Relaxed structures: SrPtPd2As

In SrPtPd2As, one Sr atom in 6 was replaced by Ca, Y or Ba. All runs used one cell of 30 atoms, in which the atoms and the lattice relaxed.

SrPtPd2As (C2/m), relaxed in r2SCAN:
{"group": "C2/m", "cell": {"a": 8.421, "b": 8.422, "c": 5.523, "beta": 90.02}, "sites": [["As", "4i", 0.25, 0, 0.7361], ["Pd", "2c", 0, 0, 0.5], ["Pd", "2d", 0, 0.5, 0.5], ["Pd", "4f", 0.25, 0.25, 0.5], ["Pt", "4i", 0.2498, 0.5, 0.8351], ["Sr", "4g", 0, 0.2499, 0]]}

SrPtPd2As (C2/m), relaxed in PBEsol:
{"group": "C2/m", "cell": {"a": 8.316, "b": 8.316, "c": 5.508, "beta": 90.02}, "sites": [["As", "4i", 0.25, 0, 0.7385], ["Pd", "2c", 0, 0, 0.5], ["Pd", "2d", 0, 0.5, 0.5], ["Pd", "4f", 0.25, 0.25, 0.5], ["Pt", "4i", 0.2499, 0.5, 0.8324], ["Sr", "4g", 0, 0.2499, 0]]}

SrPtPd2As (C2/m), relaxed in HSEsol:
{"group": "C2/m", "cell": {"a": 8.36, "b": 8.361, "c": 5.435, "beta": 90.0}, "sites": [["As", "4i", 0.2499, 0, 0.7309], ["Pd", "2c", 0, 0, 0.5], ["Pd", "2d", 0, 0.5, 0.5], ["Pd", "4f", 0.25, 0.25, 0.5], ["Pt", "4i", 0.2498, 0.5, 0.8373], ["Sr", "4g", 0, 0.2498, 0]]}

SrPtPd2As (C2/m), relaxed in HSE06:
{"group": "C2/m", "cell": {"a": 8.494, "b": 8.496, "c": 5.449, "beta": 90.0}, "sites": [["As", "4i", 0.2499, 0, 0.7277], ["Pd", "2c", 0, 0, 0.5], ["Pd", "2d", 0, 0.5, 0.5], ["Pd", "4f", 0.25, 0.25, 0.5], ["Pt", "4i", 0.2498, 0.5, 0.8395], ["Sr", "4g", 0, 0.2498, 0]]}

Ca substituting for Sr in SrPtPd2As (C2/m), 1 in 6, relaxed in r2SCAN:
30
Lattice="5.9174 0.0001 5.5463 0.0001 5.9174 5.5463 -5.9169 -5.9169 5.5457" pbc="T T T"
Pd -1.453 -1.455 2.781
Pd 1.466 1.47 2.791
As 2.986 0.001 4.101
Pt 0 3.032 4.643
Sr -2.961 -2.963 5.54
Ca 5.916 0.002 5.546
Sr 2.959 2.959 5.546
Sr 0.018 0.019 5.559
Pt -2.957 -0.004 6.462
Pt 3.027 0.003 6.461
As -0.003 -2.954 6.998
As 0.005 2.981 7.005
Pd -1.474 -4.462 8.301
Pd -4.464 -1.469 8.309
Pd -1.485 -1.488 8.329
Pd 1.488 -1.487 8.319
Pd -1.481 1.482 8.319
Pd 1.488 1.486 8.309
Pd 4.463 1.474 8.337
Pd 1.469 4.464 8.33
As -2.981 -0.004 9.633
As 2.955 0.004 9.641
Pt -0.002 -3.027 10.177
Pt 0.005 2.957 10.177
Sr -0.018 -0.018 11.079
Sr 2.964 2.962 11.098
Pt -3.031 0.001 11.995
As 0 -2.986 12.538
Pd -1.47 -1.466 13.848
Pd 1.456 1.453 13.858

Ca substituting for Sr in SrPtPd2As (C2/m), 1 in 6, relaxed in PBEsol:
30
Lattice="5.8497 0.0006 5.5239 0.0006 5.8497 5.5239 -5.8499 -5.8499 5.5235" pbc="T T T"
Pd -1.441 -1.444 2.771
Pd 1.452 1.458 2.781
As 2.95 0.001 4.093
Pt -0.001 2.992 4.61
Sr -2.928 -2.929 5.518
Sr 0.018 0.017 5.534
Ca 5.848 0.002 5.524
Sr 2.925 2.925 5.524
Pt -2.921 -0.005 6.448
Pt 2.987 0.003 6.449
As -0.003 -2.921 6.961
As 0.004 2.945 6.967
Pd -1.461 -4.408 8.267
Pd -4.407 -1.454 8.275
Pd -1.466 -1.469 8.296
Pd 1.469 -1.469 8.286
Pd -1.463 1.464 8.286
Pd 1.47 1.466 8.275
Pd 4.409 1.461 8.304
Pd 1.455 4.407 8.296
As -2.945 -0.004 9.605
As 2.921 0.004 9.61
Pt -0.003 -2.987 10.123
Pt 0.005 2.922 10.124
Sr -0.017 -0.017 11.037
Sr 2.929 2.929 11.053
Pt -2.992 0.002 11.962
As 0 -2.949 12.479
Pd -1.458 -1.452 13.79
Pd 1.445 1.441 13.801

Ca substituting for Sr in SrPtPd2As (C2/m), 1 in 6, relaxed in HSEsol:
30
Lattice="5.8767 -0.0005 5.4555 -0.0005 5.8767 5.4555 -5.8771 -5.8771 5.4566" pbc="T T T"
Pd -1.44 -1.442 2.735
Pd 1.454 1.459 2.744
As 2.964 0.001 4.005
Pt -0.002 3.003 4.581
Sr -2.941 -2.943 5.451
Sr 0.015 0.016 5.471
Ca 5.875 0.001 5.456
Sr 2.937 2.939 5.456
Pt -2.937 -0.005 6.345
Pt 2.998 0.002 6.344
As -0.004 -2.935 6.914
As 0.004 2.959 6.922
Pd -1.462 -4.435 8.168
Pd -4.44 -1.455 8.175
Pd -1.477 -1.48 8.193
Pd 1.485 -1.486 8.184
Pd -1.473 1.472 8.184
Pd 1.479 1.476 8.174
Pd 4.434 1.461 8.2
Pd 1.454 4.439 8.193
As -2.96 -0.005 9.446
As 2.934 0.003 9.454
Pt -0.003 -2.999 10.024
Pt 0.004 2.936 10.023
Sr -0.017 -0.016 10.897
Sr 2.942 2.94 10.917
Pt -3.004 0.001 11.787
As -0.002 -2.965 12.363
Pd -1.46 -1.455 13.624
Pd 1.441 1.439 13.633

Ca substituting for Sr in SrPtPd2As (C2/m), 1 in 6, relaxed in HSE06:
30
Lattice="5.9712 -0.0012 5.468 -0.0012 5.9712 5.468 -5.9718 -5.9718 5.4699" pbc="T T T"
Pd -1.458 -1.461 2.74
Pd 1.473 1.477 2.748
As 3.011 0.002 3.996
Pt -0.001 3.051 4.604
Sr -2.988 -2.991 5.464
Sr 0.015 0.016 5.487
Ca 5.969 0.001 5.468
Sr 2.984 2.986 5.468
Pt -2.986 -0.006 6.349
Pt 3.047 0.002 6.347
As -0.004 -2.984 6.948
As 0.004 3.005 6.957
Pd -1.483 -4.511 8.188
Pd -4.518 -1.476 8.196
Pd -1.505 -1.508 8.212
Pd 1.511 -1.513 8.203
Pd -1.5 1.498 8.203
Pd 1.506 1.503 8.193
Pd 4.509 1.481 8.218
Pd 1.474 4.516 8.21
As -3.007 -0.006 9.449
As 2.982 0.002 9.458
Pt -0.003 -3.049 10.059
Pt 0.004 2.985 10.057
Sr -0.017 -0.016 10.919
Sr 2.99 2.986 10.942
Pt -3.053 -0.001 11.802
As -0.003 -3.013 12.41
Pd -1.479 -1.475 13.658
Pd 1.459 1.456 13.666

Y substituting for Sr in SrPtPd2As (C2/m), 1 in 6, relaxed in r2SCAN:
30
Lattice="5.9016 0.0005 5.5677 0.0005 5.9016 5.5677 -5.9032 -5.9032 5.5689" pbc="T T T"
Pd -1.424 -1.435 2.801
Pd 1.434 1.469 2.816
As 2.968 0.009 4.114
Pt -0.006 3.111 4.671
Sr -2.952 -2.953 5.557
Sr 0.03 0.022 5.591
Y 5.895 0.007 5.568
Sr 2.948 2.954 5.568
Pt -2.939 -0.007 6.485
Pt 3.102 0.005 6.482
As -0.002 -2.95 7.021
As 0.009 2.965 7.04
Pd -1.466 -4.475 8.314
Pd -4.477 -1.435 8.333
Pd 1.485 1.458 8.334
Pd -1.459 -1.486 8.37
Pd 1.487 -1.488 8.352
Pd -1.457 1.456 8.352
Pd 4.474 1.465 8.39
Pd 1.434 4.475 8.371
As -2.966 -0.011 9.664
As 2.949 0.001 9.683
Pt -0.006 -3.103 10.223
Pt 0.006 2.938 10.219
Sr -0.023 -0.031 11.113
Sr 2.952 2.951 11.147
Pt -3.112 0.004 12.033
As -0.01 -2.969 12.59
Pd -1.47 -1.435 13.888
Pd 1.434 1.423 13.903

Y substituting for Sr in SrPtPd2As (C2/m), 1 in 6, relaxed in PBEsol:
30
Lattice="5.8321 0.0008 5.546 0.0008 5.8321 5.546 -5.8344 -5.8344 5.5477" pbc="T T T"
Pd -1.413 -1.425 2.79
Pd 1.423 1.457 2.805
As 2.933 0.007 4.111
Pt -0.005 3.059 4.635
Sr -2.918 -2.919 5.536
Y 5.826 0.006 5.546
Sr 2.914 2.919 5.546
Sr 0.028 0.021 5.566
Pt -2.904 -0.008 6.475
Pt 3.047 0.005 6.474
As -0.003 -2.916 6.984
As 0.008 2.93 6.999
Pd -1.454 -4.419 8.284
Pd -1.445 -1.469 8.336
Pd 1.472 -1.473 8.32
Pd -4.417 -1.424 8.302
Pd -1.446 1.444 8.32
Pd 1.467 1.443 8.303
Pd 1.423 4.416 8.338
Pd 4.417 1.453 8.355
As -2.931 -0.01 9.641
As 2.915 0.002 9.656
Pt -0.007 -3.049 10.166
Pt 0.007 2.903 10.165
Sr -0.023 -0.03 11.073
Sr 2.917 2.917 11.103
Pt -3.061 0.004 12.004
As -0.009 -2.934 12.528
Pd -1.458 -1.425 13.835
Pd 1.423 1.411 13.849

Y substituting for Sr in SrPtPd2As (C2/m), 1 in 6, relaxed in HSEsol:
30
Lattice="5.8588 0.001 5.4821 0.001 5.8588 5.4821 -5.8603 -5.8603 5.4826" pbc="T T T"
Pd -1.408 -1.417 2.758
Pd 1.423 1.453 2.776
As 2.951 0.007 4.026
Pt -0.007 3.083 4.611
Sr -2.929 -2.93 5.469
Sr 0.028 0.022 5.504
Y 5.852 0.008 5.482
Sr 2.927 2.932 5.482
Pt -2.916 -0.008 6.374
Pt 3.07 0.004 6.373
As -0.003 -2.926 6.94
As 0.01 2.946 6.959
Pd -1.449 -4.448 8.187
Pd -1.445 -1.47 8.243
Pd 1.476 -1.476 8.223
Pd -4.452 -1.42 8.203
Pd -1.443 1.442 8.223
Pd 1.469 1.445 8.204
Pd 1.419 4.451 8.244
Pd 4.447 1.448 8.26
As -2.947 -0.01 9.487
As 2.926 0.003 9.507
Pt -0.005 -3.07 10.074
Pt 0.007 2.916 10.073
Sr -0.022 -0.029 10.942
Sr 2.929 2.928 10.977
Pt -3.083 0.006 11.836
As -0.007 -2.951 12.421
Pd -1.453 -1.423 13.671
Pd 1.417 1.408 13.689

Y substituting for Sr in SrPtPd2As (C2/m), 1 in 6, relaxed in HSE06:
30
Lattice="5.9452 -0.0003 5.5043 -0.0003 5.9452 5.5043 -5.9462 -5.9462 5.5057" pbc="T T T"
Pd -1.423 -1.431 2.768
Pd 1.438 1.47 2.786
As 2.994 0.008 4.025
Pt -0.007 3.139 4.645
Sr -2.971 -2.974 5.492
Sr 0.029 0.021 5.533
Y 5.938 0.007 5.504
Sr 2.969 2.976 5.504
Pt -2.961 -0.008 6.389
Pt 3.127 0.004 6.384
As -0.002 -2.97 6.983
As 0.01 2.989 7.006
Pd -1.467 -4.517 8.22
Pd -4.526 -1.435 8.236
Pd 1.497 1.469 8.237
Pd -1.471 -1.498 8.277
Pd 1.503 -1.504 8.257
Pd -1.466 1.465 8.257
Pd 4.516 1.466 8.294
Pd 1.434 4.525 8.278
As -2.991 -0.012 9.508
As 2.969 0 9.531
Pt -0.005 -3.128 10.13
Pt 0.006 2.96 10.125
Sr -0.023 -0.03 10.982
Sr 2.972 2.97 11.022
Pt -3.14 0.006 11.869
As -0.009 -2.996 12.489
Pd -1.471 -1.439 13.728
Pd 1.43 1.421 13.746

Ba substituting for Sr in SrPtPd2As (C2/m), 1 in 6, relaxed in r2SCAN:
30
Lattice="5.9952 -0.0005 5.5066 -0.0005 5.9952 5.5066 -5.995 -5.995 5.5068" pbc="T T T"
Pd -1.536 -1.54 2.753
As 2.959 0.001 4.026
Pt -0.001 2.952 4.59
Sr -2.991 -2.991 5.507
Sr -0.014 -0.014 5.485
Ba 5.991 0.004 5.507
Sr 2.999 2.995 5.507
Pt -2.995 0.002 6.411
Pt 2.946 -0.005 6.407
As 0.007 -3.004 6.97
As -0.005 2.965 6.967
Pd -4.456 -4.445 8.253
Pd -1.528 -4.447 8.265
Pd -4.441 -1.521 8.263
Pd -1.477 -1.486 8.253
Pd 1.486 -1.487 8.26
Pd -1.487 1.486 8.26
Pd 1.486 1.476 8.267
Pd 4.447 1.528 8.255
Pd 1.521 4.441 8.257
Pd 4.444 4.455 8.267
As 3.004 -0.007 9.55
As -2.965 0.005 9.553
Pt 0.005 -2.947 10.113
Pt -0.002 2.994 10.109
Sr 0.013 0.014 11.035
Sr 2.991 2.991 11.013
Pt -2.953 0 11.93
As -0.001 -2.959 12.494
Pd 1.539 1.536 13.766

Ba substituting for Sr in SrPtPd2As (C2/m), 1 in 6, relaxed in PBEsol:
30
Lattice="5.9104 0.0008 5.5019 0.0008 5.9104 5.5019 -5.91 -5.91 5.5007" pbc="T T T"
Pd -1.506 -1.507 2.751
As 2.923 0.002 4.044
Pt 0.001 2.918 4.574
Sr -2.95 -2.951 5.503
Sr -0.011 -0.011 5.489
Ba 5.907 0.004 5.502
Sr 2.956 2.955 5.502
Pt -2.953 0.002 6.421
Pt 2.915 -0.003 6.42
As 0.006 -2.96 6.946
As -0.002 2.929 6.948
Pd -4.411 -4.404 8.244
Pd -1.464 -1.471 8.243
Pd 4.399 1.497 8.249
Pd -1.496 -4.398 8.256
Pd -4.397 -1.492 8.254
Pd 1.47 -1.469 8.252
Pd -1.47 1.471 8.252
Pd 1.472 1.465 8.261
Pd 1.493 4.398 8.25
Pd 4.405 4.412 8.261
As -2.928 0.003 9.557
As 2.961 -0.005 9.558
Pt 0.004 -2.914 10.085
Pt -0.001 2.954 10.083
Sr 0.012 0.012 11.016
Sr 2.952 2.951 11.002
Pt -2.917 0 11.93
As -0.001 -2.922 12.461
Pd 1.508 1.507 13.753

Ba substituting for Sr in SrPtPd2As (C2/m), 1 in 6, relaxed in HSEsol:
30
Lattice="5.9518 -0.0014 5.4132 -0.0014 5.9518 5.4132 -5.9535 -5.9535 5.4165" pbc="T T T"
Pd -1.522 -1.526 2.705
As 2.939 -0.001 3.926
Pt 0 2.938 4.518
Sr -2.97 -2.97 5.413
Sr -0.014 -0.013 5.391
Ba 5.948 0.003 5.413
Sr 2.979 2.971 5.413
Pt -2.974 0.002 6.292
Pt 2.931 -0.007 6.284
As 0.005 -2.984 6.885
As -0.006 2.943 6.873
Pd -4.417 -4.407 8.116
Pd -1.517 -4.416 8.131
Pd -4.404 -1.513 8.126
Pd -1.464 -1.47 8.118
Pd 1.461 -1.464 8.121
Pd -1.476 1.473 8.121
Pd 1.467 1.461 8.125
Pd 4.413 1.514 8.112
Pd 1.51 4.401 8.117
Pd 4.404 4.414 8.127
As -2.946 0.003 9.37
As 2.981 -0.008 9.358
Pt 0.004 -2.934 9.958
Pt -0.005 2.971 9.951
Sr 2.967 2.967 10.829
Sr 0.01 0.011 10.852
Pt -2.942 -0.003 11.724
As -0.002 -2.943 12.317
Pd 1.523 1.519 13.538
